Relaxed structures: Immm RbO(011) on Fm-3m GeTe(110)

4 cells of RbO(011) on 3 of GeTe(110), with [100] along [1-10]; the film is strained by +1.5% and −3.1% in the plane and +1.0% along its normal. The learned potential PET-MAD placed the film on the substrate, for up to three pairs of terminations. DFT then relaxed up to 6 Å on each side of the interface, with the rest of the substrate held and the rest of the film rigid, and the same atoms of each slab alone.

The interface (33 Ge, 32 O, 32 Rb and 33 Te atoms), relaxed in r2SCAN+rVV10:
130
Lattice="4.2036 0 0 0 17.8342 0 0 0 53.76" pbc="T T F"
Te 0.003 2.885 6.633
Te 0.003 8.83 6.633
Te 0.003 14.774 6.633
Ge 0.003 0.172 6.926
Ge 0.003 6.117 6.926
Ge 0.003 12.061 6.926
Ge 2.106 3.04 8.52
Ge 2.106 8.985 8.52
Ge 2.106 14.929 8.52
Te 2.105 5.878 8.762
Te 2.105 11.822 8.762
Te 2.105 17.767 8.762
Ge 0.002 0.193 11.046
Te 0 2.919 10.963
Ge 0.002 6.138 11.046
Te 0 8.864 10.963
Ge 0.002 12.082 11.046
Te 0 14.808 10.963
Te 2.102 0 12.999
Ge 2.102 2.972 12.999
Te 2.102 5.945 12.999
Ge 2.102 8.917 12.999
Te 2.102 11.889 12.999
Ge 2.102 14.862 12.999
Ge 0 0 15.101
Te 0 2.972 15.101
Ge 0 5.945 15.101
Te 0 8.917 15.101
Ge 0 11.889 15.101
Te 0 14.862 15.101
Te 2.102 0 17.203
Ge 2.102 2.972 17.203
Te 2.102 5.945 17.203
Ge 2.102 8.917 17.203
Te 2.102 11.889 17.203
Ge 2.102 14.862 17.203
Ge 0 0 19.304
Te 0 2.972 19.304
Ge 0 5.945 19.304
Te 0 8.917 19.304
Ge 0 11.889 19.304
Te 0 14.862 19.304
Te 2.102 0 21.406
Ge 2.102 2.972 21.406
Te 2.102 5.945 21.406
Ge 2.102 8.917 21.406
Te 2.102 11.889 21.406
Ge 2.102 14.862 21.406
Ge 0 11.704 23.349
Ge 4.203 17.637 23.343
Ge 0.001 5.757 23.362
Te 0.003 3.021 23.521
Te 4.202 8.966 23.493
Te 0 14.906 23.516
Te 2.102 0.069 25.652
Te 2.104 6.011 25.688
Te 2.103 11.963 25.669
Ge 2.107 2.924 25.796
Ge 2.101 8.86 25.76
Ge 2.101 14.81 25.829
Ge 0.002 5.759 27.536
Ge 0.003 11.708 27.503
Ge 4.203 17.667 27.476
Te 0.007 3.064 27.731
Te 4.201 9.037 27.657
Te 4.203 14.957 27.748
Rb 2.15 12.35 30.804
Rb 2.151 3.352 30.92
Rb 0.061 7.769 30.986
Rb 0.057 16.752 31.016
O 0.05 10.566 31.623
O 0.053 1.59 31.744
O 2.161 6.035 31.736
O 2.158 14.998 31.731
O 0.05 11.603 32.669
O 0.053 2.657 32.756
O 2.161 7.101 32.758
O 2.158 16.027 32.786
Rb 2.152 9.831 33.238
Rb 2.156 0.886 33.341
Rb 0.058 5.312 33.338
Rb 0.056 14.236 33.32
Rb 2.149 7.119 35.636
Rb 0.047 11.56 35.632
Rb 2.149 16.024 35.648
Rb 0.047 2.65 35.654
O 2.149 0.919 36.188
O 0.047 5.377 36.188
O 2.149 9.836 36.188
O 0.047 14.294 36.188
O 2.149 1.842 37.38
O 0.048 6.301 37.38
O 2.149 10.76 37.38
O 0.048 15.218 37.38
Rb 0.047 0.125 37.914
Rb 2.149 4.584 37.914
Rb 0.047 9.042 37.914
Rb 2.149 13.501 37.914
Rb 2.146 1.896 40.248
Rb 0.044 6.355 40.248
Rb 2.146 10.813 40.248
Rb 0.044 15.272 40.248
O 0.047 0.186 40.776
O 2.149 4.644 40.776
O 0.047 9.103 40.776
O 2.149 13.562 40.776
O 0.048 1.11 41.968
O 2.149 5.568 41.968
O 0.048 10.027 41.968
O 2.149 14.485 41.968
Rb 0.047 3.851 42.502
Rb 2.149 8.309 42.502
Rb 0.047 12.768 42.502
Rb 2.149 17.226 42.502
Rb 0.033 1.146 44.836
Rb 2.135 5.604 44.836
Rb 0.033 10.063 44.836
Rb 2.135 14.522 44.836
O 0.035 3.848 45.405
O 2.137 8.306 45.405
O 0.035 12.765 45.405
O 2.137 17.224 45.405
O 2.139 0.411 46.521
O 0.037 4.87 46.521
O 2.139 9.328 46.521
O 0.037 13.787 46.521
Rb 2.143 3.128 47.117
Rb 0.041 7.587 47.117
Rb 2.143 12.045 47.117
Rb 0.041 16.504 47.117

The strained slab of Immm RbO(011) alone (32 O and 32 Rb atoms), relaxed in r2SCAN+rVV10:
64
Lattice="4.2036 0 0 0 17.8342 0 0 0 30.24" pbc="T T F"
Rb 2.126 3.367 7.082
Rb 0.034 7.826 7.078
Rb 2.115 12.284 7.079
Rb 0.019 16.743 7.079
O 0.023 1.603 7.706
O 2.137 6.062 7.704
O 0.014 10.52 7.704
O 2.121 14.979 7.703
O 0.024 2.672 8.764
O 2.137 7.131 8.761
O 0.014 11.589 8.761
O 2.122 16.047 8.761
Rb 2.125 0.885 9.378
Rb 0.036 5.346 9.377
Rb 2.118 9.803 9.377
Rb 0.021 14.262 9.376
Rb 0.04 2.642 11.7
Rb 2.143 7.101 11.7
Rb 0.04 11.559 11.7
Rb 2.142 16.018 11.701
O 2.144 0.91 12.233
O 0.042 5.368 12.233
O 2.144 9.827 12.233
O 0.042 14.285 12.233
O 2.144 1.833 13.424
O 0.043 6.292 13.424
O 2.144 10.75 13.424
O 0.043 15.209 13.424
Rb 0.042 0.116 13.959
Rb 2.144 4.574 13.959
Rb 0.042 9.033 13.959
Rb 2.144 13.492 13.959
Rb 2.141 1.887 16.293
Rb 0.039 6.345 16.293
Rb 2.141 10.804 16.293
Rb 0.039 15.262 16.293
O 0.042 0.177 16.82
O 2.144 4.635 16.82
O 0.042 9.094 16.82
O 2.144 13.552 16.82
O 0.043 1.1 18.012
O 2.144 5.559 18.012
O 0.043 10.017 18.012
O 2.144 14.476 18.012
Rb 0.042 3.841 18.546
Rb 2.144 8.3 18.546
Rb 0.042 12.759 18.546
Rb 2.144 17.217 18.546
Rb 0.029 1.137 20.88
Rb 2.13 5.595 20.88
Rb 0.029 10.054 20.88
Rb 2.13 14.512 20.88
O 0.03 3.839 21.45
O 2.132 8.297 21.45
O 0.03 12.756 21.45
O 2.132 17.214 21.45
O 2.134 0.402 22.566
O 0.032 4.861 22.566
O 2.134 9.319 22.566
O 0.032 13.778 22.566
Rb 2.138 3.119 23.162
Rb 0.036 7.577 23.162
Rb 2.138 12.036 23.162
Rb 0.036 16.494 23.162
